Relaxed structures from a DFT study of vanadium (V, which isn't a vacancy) on Al's site in Al7BN8 (Cm)

They can include metastable forms and reference structures, such as a clean host or a free molecule. Learned potentials proposed many of the starting structures, and made any amorphous part.

A periodic cell (Al41B6N48V, charge +2), relaxed in r2SCAN:
96
Lattice="9.7657 0 0.0055 4.8829 -9.1373 0.0027 -0.0177 0 -10.5579" pbc="T T T"
N 8.025 -9.094 -10.511
Al 9.956 -9.126 -10.534
Al 9.816 -6.082 -10.512
N 12.949 -6.095 -10.542
N 8.018 -3.048 -10.539
Al 9.896 -3.05 -10.527
N 7.914 -6.081 -10.447
N 5.571 -7.63 -9.629
V 7.443 -7.569 -9.61
N 10.44 -7.589 -9.645
Al 12.307 -7.586 -9.645
Al 2.516 -4.608 -9.641
N 10.401 -4.582 -9.614
N 5.506 -4.534 -9.638
Al 7.378 -4.475 -9.571
Al 7.366 -1.552 -9.647
Al 2.477 -1.503 -9.615
N 5.471 -1.542 -9.629
N 10.375 -1.489 -9.621
N 8.028 -7.469 -7.952
Al 9.927 -7.576 -7.874
Al 4.956 -4.583 -7.857
Al 9.794 -1.576 -7.857
Al 4.989 -7.628 -7.81
N 12.848 -7.523 -7.805
N 3.051 -4.716 -7.793
Al 9.844 -4.55 -7.843
N 7.924 -4.358 -7.763
N 7.896 -1.642 -7.8
Al 4.955 -1.509 -7.842
N 3.006 -1.425 -7.745
N 10.403 -9.115 -7.003
N 5.558 -6.097 -6.996
N 10.623 -6.072 -7.006
B 12.237 -6.066 -6.974
Al 7.387 -5.985 -6.993
Al 2.489 -3.115 -6.953
N 5.691 -3.04 -7.013
B 7.336 -3.023 -6.993
N 10.423 -3.05 -6.973
N 0.836 -0.074 -6.981
Al 7.372 -0.003 -6.985
B 2.323 -0.384 -6.802
N 12.743 -6.1 -5.395
N 7.856 -3.033 -5.393
N 2.953 -0.077 -5.417
Al 4.87 -6.098 -5.283
N 8.017 -6.104 -5.283
Al 9.895 -6.097 -5.262
Al 5 -3.051 -5.258
Al 9.752 -3.054 -5.259
Al 4.876 -0.018 -5.287
N 7.991 -0.01 -5.254
N 3.124 -3.07 -5.235
Al 0.082 -0.029 -5.226
Al 7.352 -7.61 -4.45
N 10.351 -7.65 -4.363
Al 12.237 -7.654 -4.374
N 5.484 -7.608 -4.378
Al 2.48 -4.558 -4.355
N 5.492 -4.602 -4.372
Al 7.367 -4.592 -4.42
N 5.477 -1.504 -4.356
Al 7.357 -1.497 -4.359
N 10.367 -4.558 -4.346
Al 2.478 -1.611 -4.314
N 10.37 -1.562 -4.331
Al 4.922 -7.65 -2.609
Al 9.839 -7.595 -2.586
N 7.89 -7.461 -2.579
N 7.893 -4.74 -2.561
Al 9.839 -4.592 -2.574
Al 4.929 -4.534 -2.607
Al 4.956 -1.536 -2.575
Al 9.824 -1.522 -2.562
N 12.785 -7.751 -2.526
N 3.024 -4.442 -2.509
N 3.037 -1.638 -2.49
N 7.91 -1.406 -2.515
B 7.238 -6.098 -2.112
N 5.727 -6.098 -1.812
N 5.543 -9.13 -1.714
Al 7.371 -9.119 -1.722
N 10.581 -9.133 -1.743
N 10.413 -6.096 -1.693
Al 12.265 -6.1 -1.695
B 2.445 -3.053 -1.703
N 5.537 -3.054 -1.716
Al 7.371 -3.062 -1.699
N 10.581 -3.051 -1.726
B 7.342 -0.006 -1.739
N 2.987 -3.033 -0.105
N 7.886 -0.004 -0.121
Al 5.075 -6.055 -0.018
Al 4.886 -3.039 0
Al 9.772 -0.023 -0.006

A periodic cell (Al41B6N48V, atomic moments summing to 1.8 μB), relaxed in r2SCAN:
96
Lattice="9.7657 0 0.0055 4.8829 -9.1373 0.0027 -0.0177 0 -10.5579" pbc="T T T"
Al 5.005 -6.089 -10.543
N 12.885 -6.097 -10.532
N 8.015 -3.03 -10.539
Al 9.889 -3.045 -10.535
Al 5.03 -0.019 -10.548
Al 7.363 -4.514 -9.654
N 5.449 -7.639 -9.635
V 7.448 -7.64 -9.628
N 10.321 -7.587 -9.629
Al 12.235 -7.58 -9.638
Al 2.488 -4.609 -9.645
N 10.372 -4.593 -9.631
N 5.484 -4.542 -9.636
N 5.498 -1.555 -9.632
Al 7.376 -1.553 -9.64
Al 2.483 -1.517 -9.64
N 10.372 -1.498 -9.63
Al 4.947 -4.585 -7.859
Al 9.835 -4.561 -7.854
Al 4.953 -1.52 -7.856
Al 4.95 -7.609 -7.85
Al 9.843 -7.638 -7.823
N 12.789 -7.497 -7.796
N 3.03 -4.704 -7.799
N 7.915 -4.454 -7.804
N 7.922 -1.657 -7.799
Al 9.838 -1.536 -7.849
N 3.037 -1.407 -7.797
N 7.939 -7.768 -7.674
N 5.537 -6.093 -6.991
Al 7.375 -6.09 -6.953
N 10.585 -6.092 -7.009
B 12.217 -6.094 -6.992
Al 2.499 -3.053 -6.982
N 5.704 -3.053 -7.017
B 7.336 -3.055 -7
N 10.424 -3.05 -6.991
N 0.821 -0.005 -7.008
B 2.456 -0.002 -6.964
N 5.549 -0.018 -6.984
Al 7.387 -0.012 -6.977
N 12.745 -6.098 -5.396
N 7.864 -3.049 -5.405
N 2.979 -0.018 -5.372
Al 4.877 -6.096 -5.275
N 3.137 -3.052 -5.258
Al 5.012 -3.05 -5.26
Al 9.762 -3.049 -5.276
Al 0.13 -0.004 -5.255
Al 4.879 -0.009 -5.27
N 8.021 -0.005 -5.251
N 8.02 -6.087 -5.236
Al 9.895 -6.094 -5.25
Al 12.261 -7.652 -4.365
N 5.498 -7.592 -4.356
Al 7.379 -7.586 -4.362
N 10.381 -7.644 -4.356
N 5.493 -4.596 -4.359
Al 7.373 -4.593 -4.369
Al 2.498 -4.542 -4.371
N 10.385 -4.545 -4.358
Al 2.491 -1.57 -4.364
N 10.376 -1.554 -4.352
N 5.5 -1.506 -4.355
Al 7.38 -1.496 -4.367
Al 4.96 -7.622 -2.579
Al 9.84 -7.604 -2.58
Al 4.957 -4.555 -2.581
Al 9.841 -4.576 -2.583
Al 4.958 -1.538 -2.58
Al 9.84 -1.514 -2.575
N 12.809 -7.744 -2.521
N 7.925 -7.489 -2.523
N 7.924 -4.676 -2.542
N 3.042 -4.447 -2.526
N 3.04 -1.663 -2.527
N 7.926 -1.394 -2.521
N 5.707 -6.084 -1.745
B 7.343 -6.062 -1.732
N 10.437 -6.091 -1.726
Al 12.276 -6.095 -1.704
B 2.459 -3.053 -1.724
N 5.547 -3.045 -1.713
Al 7.388 -3.041 -1.705
N 10.594 -3.047 -1.734
N 0.661 -0.001 -1.719
Al 2.5 -0.008 -1.728
N 5.716 0 -1.746
B 7.345 0 -1.731
N 7.885 -6.005 -0.196
N 12.741 -9.132 -0.113
N 2.986 -3.061 -0.122
Al 9.772 -6.072 -0.016
Al 4.885 -3.047 0.002
N 3.178 -0.075 -0.022
Al 9.765 -0.004 0.003

A periodic cell (Al41B6N48V, charge -2, atomic moments summing to 1.8 μB), relaxed in r2SCAN:
96
Lattice="9.7657 0 0.0055 4.8829 -9.1373 0.0027 -0.0177 0 -10.5579" pbc="T T T"
Al 4.889 -9.127 -10.547
Al 5.041 -6.107 -10.538
Al 9.708 -6.068 -10.534
N 12.896 -6.102 -10.529
Al 4.885 -3.062 -10.546
N 8.005 -3.073 -10.515
Al 9.874 -3.052 -10.526
Al 5.005 -0.021 -10.544
N 5.458 -7.645 -9.636
N 10.338 -7.609 -9.635
Al 12.244 -7.588 -9.633
Al 7.411 -4.661 -9.587
Al 2.499 -4.61 -9.64
N 5.492 -4.551 -9.635
N 10.395 -4.578 -9.636
N 5.495 -1.557 -9.63
Al 7.376 -1.576 -9.632
Al 2.484 -1.489 -9.645
N 10.367 -1.504 -9.631
V 7.579 -7.473 -9.519
Al 4.992 -7.611 -7.864
Al 4.977 -4.579 -7.856
Al 9.765 -4.602 -7.876
Al 4.937 -1.501 -7.853
Al 9.782 -7.59 -7.833
N 12.806 -7.483 -7.788
N 3.049 -4.713 -7.794
N 7.916 -1.595 -7.795
N 3.027 -1.46 -7.797
Al 9.827 -1.549 -7.848
N 7.878 -4.271 -7.718
N 7.922 -7.913 -7.562
Al 7.432 -6.093 -7.139
N 10.424 -9.127 -6.985
Al 12.26 -9.114 -6.973
N 5.558 -6.091 -6.999
N 10.615 -6.089 -6.996
B 12.232 -6.094 -7.001
Al 2.485 -3.083 -6.986
N 10.41 -3.077 -6.997
N 5.679 -3.015 -7.003
B 7.335 -3.001 -6.99
N 0.802 -0.038 -6.991
B 2.445 -0.053 -6.941
N 12.764 -6.098 -5.383
N 7.858 -3.003 -5.378
Al 4.899 -6.096 -5.295
N 8.017 -6.081 -5.311
Al 9.884 -6.092 -5.264
Al 9.752 -3.053 -5.281
Al 4.997 -3.038 -5.26
N 2.974 -0.065 -5.337
Al 0.117 -0.013 -5.252
Al 4.87 -0.005 -5.274
N 12.889 -9.136 -5.235
N 3.12 -3.061 -5.25
N 5.499 -7.597 -4.37
Al 7.384 -7.587 -4.419
N 10.381 -7.637 -4.356
Al 12.26 -7.641 -4.359
Al 2.497 -4.554 -4.367
N 5.489 -4.588 -4.373
Al 7.373 -4.587 -4.431
N 10.386 -4.549 -4.357
Al 2.48 -1.585 -4.339
N 10.365 -1.562 -4.341
N 5.491 -1.499 -4.342
Al 7.372 -1.488 -4.343
Al 4.962 -7.624 -2.59
Al 9.832 -7.6 -2.577
N 7.923 -7.507 -2.586
N 7.921 -4.657 -2.613
Al 4.955 -4.557 -2.592
Al 9.833 -4.586 -2.582
Al 4.95 -1.539 -2.567
Al 9.835 -1.518 -2.563
N 12.809 -7.744 -2.519
N 3.041 -4.451 -2.525
N 3.033 -1.671 -2.513
N 7.921 -1.398 -2.5
N 5.69 -6.085 -1.778
B 7.345 -6.053 -1.791
Al 7.386 -9.123 -1.706
N 10.435 -6.093 -1.712
Al 12.273 -6.098 -1.69
N 5.547 -3.051 -1.715
Al 7.391 -3.072 -1.688
N 10.588 -3.051 -1.728
B 2.463 -3.049 -1.707
N 0.661 -0.001 -1.726
N 5.714 -0.002 -1.742
B 7.347 -0.012 -1.709
N 7.885 -5.965 -0.368
N 2.998 -3.059 -0.121
N 7.87 -0.01 -0.118
N 3.169 -0.052 -0.017

A periodic cell (Al41B6N48V, charge -2, atomic moments summing to 3 μB), relaxed in r2SCAN:
96
Lattice="9.7657 0 0.0055 4.8829 -9.1373 0.0027 -0.0177 0 -10.5579" pbc="T T T"
Al 4.886 -9.12 -10.543
Al 5.023 -6.107 -10.536
N 12.877 -6.091 -10.538
Al 4.866 -3.044 -10.547
N 8.003 -3.049 -10.524
Al 9.875 -3.049 -10.524
Al 4.992 -0.018 -10.543
N 5.408 -7.636 -9.634
N 10.322 -7.59 -9.629
Al 12.251 -7.583 -9.635
Al 2.487 -4.606 -9.647
Al 7.377 -4.614 -9.637
N 10.375 -4.592 -9.631
N 5.474 -4.54 -9.641
N 5.506 -1.553 -9.628
Al 7.379 -1.56 -9.639
Al 2.491 -1.464 -9.638
N 10.371 -1.502 -9.632
V 7.571 -7.451 -9.526
Al 4.978 -7.617 -7.87
Al 4.96 -4.593 -7.863
Al 9.804 -4.572 -7.862
Al 4.949 -1.523 -7.856
Al 9.844 -1.536 -7.852
Al 9.809 -7.649 -7.812
N 12.789 -7.491 -7.779
N 3.034 -4.718 -7.797
N 7.905 -4.351 -7.756
N 7.93 -1.624 -7.801
N 3.044 -1.454 -7.788
N 7.967 -7.894 -7.518
Al 7.392 -6.128 -7.074
N 5.534 -6.098 -6.989
N 10.585 -6.096 -7.007
B 12.214 -6.105 -7.002
Al 2.496 -3.074 -6.986
N 10.421 -3.06 -6.99
N 5.694 -3.046 -7.011
B 7.346 -3.039 -7.005
N 0.816 -0.025 -6.987
N 5.561 -0.031 -6.973
Al 7.391 -0.001 -6.974
B 2.475 -0.02 -6.926
N 12.75 -6.104 -5.387
N 7.859 -3.019 -5.402
Al 4.885 -6.1 -5.284
N 8.003 -6.079 -5.284
Al 9.872 -6.097 -5.263
N 3.124 -3.064 -5.253
Al 9.754 -3.056 -5.279
Al 5 -3.045 -5.263
N 2.972 -0.072 -5.305
Al 4.864 -0.017 -5.267
Al 0.127 -0.013 -5.248
N 8.016 -0.005 -5.239
N 5.498 -7.596 -4.364
Al 7.385 -7.591 -4.394
N 10.38 -7.645 -4.365
Al 12.259 -7.649 -4.36
Al 2.498 -4.556 -4.368
N 5.486 -4.591 -4.372
Al 7.367 -4.583 -4.423
N 10.388 -4.552 -4.366
Al 7.377 -1.495 -4.35
Al 2.48 -1.594 -4.327
N 10.364 -1.569 -4.341
N 5.499 -1.509 -4.344
Al 4.968 -7.62 -2.582
Al 9.832 -7.603 -2.586
N 7.927 -7.488 -2.573
Al 4.957 -4.551 -2.588
N 7.921 -4.629 -2.625
Al 9.83 -4.577 -2.592
Al 4.944 -1.534 -2.567
Al 9.837 -1.513 -2.561
N 12.815 -7.741 -2.522
N 3.045 -4.449 -2.529
N 3.029 -1.678 -2.512
N 7.923 -1.393 -2.507
N 5.696 -6.075 -1.768
B 7.358 -6.032 -1.775
N 5.544 -9.135 -1.719
Al 7.39 -9.113 -1.695
N 10.6 -9.134 -1.742
N 10.445 -6.091 -1.742
Al 12.278 -6.093 -1.705
Al 7.388 -3.055 -1.696
N 10.584 -3.051 -1.727
B 2.459 -3.042 -1.705
N 5.543 -3.043 -1.711
B 7.343 -0.006 -1.715
N 7.915 -5.92 -0.374
N 2.983 -3.062 -0.118
N 7.862 -0.003 -0.124
Al 9.745 -6.065 -0.026
N 3.187 -0.091 -0.04

A periodic cell (Al41B6N48V, charge -4, atomic moments summing to 1.8 μB), relaxed in r2SCAN:
96
Lattice="9.7657 0 0.0055 4.8829 -9.1373 0.0027 -0.0177 0 -10.5579" pbc="T T T"
N 7.98 -3.084 -10.5
Al 9.849 -3.037 -10.529
Al 4.976 -0.032 -10.545
N 10.323 -7.608 -9.661
Al 12.239 -7.589 -9.707
Al 2.496 -4.601 -9.712
N 10.385 -4.571 -9.658
N 5.453 -7.637 -9.644
Al 7.409 -4.679 -9.578
N 5.49 -4.556 -9.642
N 5.479 -1.561 -9.618
Al 7.361 -1.587 -9.609
Al 2.468 -1.474 -9.619
N 10.351 -1.495 -9.62
V 7.571 -7.449 -9.532
Al 4.975 -7.601 -7.873
Al 9.771 -7.593 -7.853
N 12.794 -7.499 -7.875
N 3.038 -4.689 -7.879
Al 4.962 -4.584 -7.864
Al 9.759 -4.592 -7.894
N 7.906 -1.592 -7.77
N 3.019 -1.453 -7.772
Al 4.928 -1.502 -7.842
Al 9.817 -1.541 -7.839
N 7.876 -4.26 -7.711
N 7.916 -7.913 -7.567
Al 7.418 -6.092 -7.138
N 10.58 -6.085 -7.051
B 12.23 -6.089 -7.087
N 10.421 -9.121 -6.991
Al 12.261 -9.079 -6.962
N 5.543 -6.089 -6.986
Al 2.486 -3.108 -6.975
N 10.408 -3.074 -7.003
N 5.671 -3.015 -7.001
B 7.342 -2.991 -6.972
N 0.794 -0.031 -6.991
B 2.452 -0.053 -6.931
N 12.728 -6.094 -5.623
N 7.869 -2.99 -5.375
Al 9.773 -9.128 -5.263
Al 4.833 -6.094 -5.256
N 8.028 -6.079 -5.32
Al 9.912 -6.088 -5.282
Al 9.772 -3.062 -5.272
Al 4.985 -3.04 -5.255
N 2.986 -0.069 -5.336
N 12.882 -9.081 -5.215
N 3.113 -3.107 -5.229
Al 0.106 -0.005 -5.248
N 5.516 -7.608 -4.38
Al 7.39 -7.582 -4.415
N 10.399 -7.626 -4.365
N 5.509 -4.571 -4.386
Al 7.38 -4.587 -4.427
N 10.408 -4.554 -4.365
Al 12.328 -7.485 -4.279
Al 2.566 -4.702 -4.286
Al 2.482 -1.605 -4.335
N 10.362 -1.558 -4.342
N 5.487 -1.498 -4.343
Al 7.372 -1.458 -4.337
Al 4.861 -7.564 -2.619
Al 9.868 -7.608 -2.584
N 7.944 -7.489 -2.583
N 7.942 -4.669 -2.613
Al 4.86 -4.617 -2.622
Al 9.868 -4.572 -2.589
Al 4.927 -1.558 -2.564
Al 9.812 -1.494 -2.561
N 3.017 -1.591 -2.509
N 7.906 -1.47 -2.497
N 12.748 -7.964 -2.417
N 2.984 -4.225 -2.42
Al 12.349 -6.094 -1.908
N 5.727 -6.085 -1.765
B 7.363 -6.057 -1.803
N 5.52 -9.098 -1.735
Al 7.363 -9.078 -1.709
N 10.469 -6.09 -1.74
N 5.524 -3.088 -1.727
Al 7.37 -3.113 -1.69
B 2.456 -2.974 -1.686
N 10.552 -3.003 -1.714
B 7.337 -0.081 -1.688
N 5.677 -0.046 -1.725
N 7.914 -5.965 -0.372
N 12.904 -6.097 -0.065
N 2.988 -3.002 -0.086
N 7.858 -0.059 -0.083
Al 4.89 -9.122 0.001
Al 5.041 -6.105 -0.001
Al 9.759 -6.062 -0.022
Al 4.89 -3.063 0.004
N 3.138 -0.037 -0.003

A periodic cell (Al41B6N48V, charge -3, atomic moments summing to 2.5 μB), relaxed in r2SCAN:
96
Lattice="9.7657 0 0.0055 4.8829 -9.1373 0.0027 -0.0177 0 -10.5579" pbc="T T T"
Al 4.894 -9.122 -10.541
Al 5.046 -6.107 -10.536
Al 9.693 -6.066 -10.527
N 12.894 -6.094 -10.534
Al 4.88 -3.052 -10.543
N 8.008 -3.067 -10.513
Al 9.877 -3.052 -10.52
Al 4.998 -0.021 -10.54
N 5.424 -7.64 -9.638
N 10.354 -7.611 -9.638
Al 12.261 -7.586 -9.629
Al 7.415 -4.677 -9.587
Al 2.5 -4.608 -9.639
N 10.403 -4.575 -9.637
N 5.487 -4.543 -9.64
N 5.507 -1.557 -9.626
Al 7.381 -1.572 -9.633
Al 2.494 -1.466 -9.637
N 10.373 -1.502 -9.632
V 7.599 -7.426 -9.512
Al 5.007 -7.619 -7.868
Al 4.989 -4.581 -7.857
Al 9.728 -4.635 -7.89
Al 4.933 -1.498 -7.853
Al 9.746 -7.586 -7.839
N 12.814 -7.48 -7.776
N 3.057 -4.723 -7.792
N 7.918 -1.58 -7.796
Al 9.829 -1.558 -7.85
N 3.03 -1.484 -7.79
N 7.854 -4.24 -7.708
N 7.919 -7.959 -7.51
Al 7.442 -6.116 -7.171
N 10.424 -9.129 -6.983
Al 12.257 -9.105 -6.973
N 5.558 -6.095 -6.995
N 10.623 -6.095 -6.991
B 12.229 -6.102 -7.003
Al 2.478 -3.1 -6.99
N 10.401 -3.094 -7.003
N 5.671 -3.008 -6.997
B 7.329 -2.986 -6.99
N 0.798 -0.053 -6.981
B 2.454 -0.056 -6.923
N 12.77 -6.102 -5.373
N 7.854 -2.991 -5.38
Al 4.902 -6.097 -5.295
N 8.015 -6.077 -5.319
Al 9.881 -6.095 -5.269
Al 9.748 -3.063 -5.287
Al 4.987 -3.034 -5.261
N 2.969 -0.088 -5.3
Al 4.86 -0.005 -5.277
N 12.887 -9.133 -5.231
N 3.111 -3.068 -5.249
Al 0.115 -0.019 -5.249
Al 7.373 -4.581 -4.45
N 5.502 -7.6 -4.374
Al 7.391 -7.59 -4.427
N 10.382 -7.639 -4.357
Al 12.259 -7.64 -4.354
Al 2.498 -4.561 -4.363
N 5.489 -4.583 -4.378
N 10.389 -4.554 -4.357
Al 2.473 -1.599 -4.323
N 10.357 -1.573 -4.339
N 5.49 -1.499 -4.34
Al 7.369 -1.484 -4.339
Al 4.969 -7.622 -2.591
Al 9.83 -7.599 -2.576
N 7.926 -7.499 -2.601
Al 4.957 -4.553 -2.594
N 7.919 -4.63 -2.646
Al 9.828 -4.587 -2.581
Al 4.943 -1.533 -2.563
Al 9.836 -1.518 -2.559
N 12.816 -7.741 -2.518
N 3.045 -4.453 -2.525
N 3.029 -1.681 -2.51
N 7.922 -1.396 -2.499
N 5.688 -6.079 -1.786
B 7.356 -6.034 -1.801
N 5.547 -9.136 -1.723
Al 7.395 -9.109 -1.697
N 10.438 -6.094 -1.715
Al 12.272 -6.096 -1.69
Al 7.394 -3.072 -1.686
N 10.586 -3.051 -1.725
B 2.464 -3.044 -1.698
N 5.547 -3.047 -1.714
N 5.719 0 -1.742
B 7.348 -0.012 -1.706
N 7.895 -5.93 -0.422
N 2.995 -3.063 -0.121
N 7.873 -0.011 -0.125
N 3.191 -0.089 -0.04

A periodic cell (Al41B6N48V, charge -3, atomic moments summing to 3.5 μB), relaxed in r2SCAN:
96
Lattice="9.7657 0 0.0055 4.8829 -9.1373 0.0027 -0.0177 0 -10.5579" pbc="T T T"
Al 4.858 -3.034 -10.551
Al 9.898 -9.129 -10.526
Al 5.046 -6.106 -10.532
Al 9.709 -6.143 -10.51
N 8.004 -3.052 -10.522
Al 9.878 -3.07 -10.521
Al 2.49 -4.607 -9.652
N 5.269 -7.673 -9.639
N 10.518 -7.635 -9.647
Al 12.386 -7.6 -9.643
Al 7.362 -4.621 -9.635
N 10.388 -4.603 -9.636
N 5.457 -4.522 -9.64
N 5.505 -1.555 -9.631
Al 7.375 -1.563 -9.647
N 10.382 -1.518 -9.634
Al 2.502 -1.436 -9.64
V 7.464 -7.327 -9.469
Al 4.987 -7.616 -7.853
Al 9.781 -7.626 -7.907
Al 4.958 -4.588 -7.861
Al 9.795 -4.6 -7.877
Al 4.948 -1.51 -7.86
Al 9.841 -1.541 -7.857
N 3.036 -4.717 -7.797
N 7.901 -4.338 -7.755
N 7.925 -1.616 -7.804
N 3.042 -1.46 -7.786
N 12.815 -7.475 -7.745
N 7.953 -7.899 -7.495
Al 7.382 -6.127 -7.087
Al 12.263 -9.12 -6.979
N 5.522 -6.085 -6.971
N 10.594 -6.104 -7.009
B 12.214 -6.117 -7.004
Al 2.489 -3.08 -6.991
N 10.414 -3.071 -6.996
N 5.69 -3.035 -7.009
B 7.344 -3.033 -7.011
N 0.813 -0.035 -6.981
N 5.55 -0.009 -6.991
B 2.471 -0.017 -6.919
N 12.748 -6.101 -5.366
N 7.857 -3.016 -5.405
Al 4.877 -6.097 -5.272
N 8.001 -6.077 -5.287
Al 9.872 -6.104 -5.276
N 3.116 -3.065 -5.251
Al 9.752 -3.064 -5.282
Al 4.992 -3.043 -5.265
N 2.971 -0.075 -5.294
Al 4.861 -0.005 -5.286
Al 0.119 -0.016 -5.248
N 8.008 -0.005 -5.24
N 5.497 -7.599 -4.363
Al 7.385 -7.59 -4.396
N 10.378 -7.644 -4.363
Al 12.256 -7.649 -4.354
Al 2.488 -4.557 -4.362
N 5.483 -4.585 -4.367
Al 7.366 -4.58 -4.43
N 10.38 -4.559 -4.36
N 5.492 -1.505 -4.352
Al 7.37 -1.496 -4.355
Al 2.48 -1.593 -4.321
N 10.363 -1.573 -4.346
Al 4.969 -7.623 -2.577
Al 9.835 -7.605 -2.578
N 7.931 -7.488 -2.579
Al 4.95 -4.553 -2.584
N 7.92 -4.623 -2.637
Al 9.825 -4.594 -2.575
Al 4.944 -1.531 -2.569
Al 9.84 -1.521 -2.566
N 12.817 -7.744 -2.522
N 3.038 -4.448 -2.528
N 3.03 -1.674 -2.506
N 7.926 -1.407 -2.522
N 5.698 -6.076 -1.776
B 7.359 -6.02 -1.778
N 5.72 -0.006 -1.751
Al 7.405 -9.097 -1.671
N 10.436 -6.102 -1.716
Al 12.268 -6.097 -1.692
Al 7.39 -3.062 -1.696
N 10.582 -3.055 -1.728
B 2.458 -3.037 -1.699
N 5.543 -3.044 -1.714
N 0.675 -0.005 -1.732
B 7.347 -0.022 -1.714
N 7.908 -5.891 -0.394
N 7.885 -0.048 -0.166
N 2.981 -3.047 -0.121
N 12.927 -6.068 0.007
Al 0.016 -0.023 -0.007
N 3.207 -0.046 -0.016

A periodic cell (Al41B6N48V, charge -1, atomic moments summing to 2.3 μB), relaxed in r2SCAN:
96
Lattice="9.7657 0 0.0055 4.8829 -9.1373 0.0027 -0.0177 0 -10.5579" pbc="T T T"
Al 4.869 -3.05 -10.552
Al 4.879 -9.129 -10.55
Al 5.018 -6.106 -10.536
N 12.88 -6.099 -10.533
N 8.002 -3.053 -10.524
Al 9.875 -3.05 -10.528
Al 5.001 -0.022 -10.548
N 5.437 -7.643 -9.635
N 10.304 -7.588 -9.626
Al 12.233 -7.585 -9.639
V 7.544 -7.519 -9.553
Al 2.489 -4.609 -9.645
Al 7.367 -4.589 -9.633
N 10.373 -4.595 -9.629
N 5.475 -4.545 -9.637
N 5.497 -1.554 -9.631
Al 7.376 -1.563 -9.64
Al 2.48 -1.497 -9.648
N 10.366 -1.505 -9.632
Al 4.965 -7.609 -7.866
Al 4.952 -4.589 -7.859
Al 9.826 -4.554 -7.853
Al 4.95 -1.523 -7.856
Al 9.841 -1.532 -7.85
Al 9.837 -7.644 -7.807
N 12.785 -7.493 -7.792
N 3.031 -4.708 -7.798
N 7.919 -4.388 -7.77
N 7.926 -1.638 -7.799
N 3.04 -1.43 -7.8
N 7.963 -7.828 -7.577
N 5.53 -6.095 -6.99
Al 7.378 -6.103 -7.037
N 10.585 -6.09 -7.01
B 12.217 -6.096 -6.998
Al 2.499 -3.06 -6.984
N 5.702 -3.049 -7.014
B 7.347 -3.049 -7.003
N 10.426 -3.047 -6.987
N 0.819 -0.011 -6.997
N 5.558 -0.027 -6.976
Al 7.392 -0.007 -6.974
B 2.464 -0.009 -6.942
N 12.746 -6.1 -5.393
N 7.863 -3.033 -5.398
Al 4.88 -6.098 -5.28
N 8.008 -6.082 -5.273
Al 9.88 -6.093 -5.259
N 3.133 -3.058 -5.256
Al 5.009 -3.047 -5.261
Al 9.758 -3.049 -5.275
Al 0.129 -0.006 -5.25
N 2.98 -0.041 -5.345
Al 4.876 -0.014 -5.266
N 8.019 -0.004 -5.243
N 5.497 -7.592 -4.359
Al 7.381 -7.583 -4.382
N 10.379 -7.642 -4.363
Al 12.259 -7.649 -4.363
N 5.489 -4.594 -4.365
Al 7.37 -4.591 -4.399
Al 2.498 -4.549 -4.371
N 10.386 -4.547 -4.364
Al 2.487 -1.581 -4.35
Al 7.38 -1.495 -4.357
N 10.372 -1.559 -4.345
N 5.5 -1.508 -4.347
Al 4.963 -7.623 -2.579
Al 9.834 -7.605 -2.585
N 7.925 -7.497 -2.551
N 7.924 -4.656 -2.582
Al 4.956 -4.555 -2.585
Al 9.837 -4.577 -2.591
Al 4.951 -1.539 -2.573
Al 9.836 -1.515 -2.568
N 12.809 -7.746 -2.522
N 3.041 -4.447 -2.527
N 3.034 -1.67 -2.523
N 7.923 -1.397 -2.512
N 5.702 -6.081 -1.758
B 7.35 -6.046 -1.761
Al 7.382 -9.136 -1.71
N 10.596 -9.136 -1.741
N 10.444 -6.091 -1.738
Al 12.28 -6.097 -1.705
B 2.458 -3.05 -1.715
Al 7.386 -3.051 -1.695
N 10.587 -3.051 -1.73
N 5.544 -3.047 -1.713
N 0.658 -0.002 -1.723
B 7.344 -0.005 -1.72
N 7.907 -5.952 -0.299
N 2.986 -3.063 -0.121
N 7.859 -0.001 -0.117
Al 9.764 -6.064 -0.029
N 3.165 -0.071 -0.026
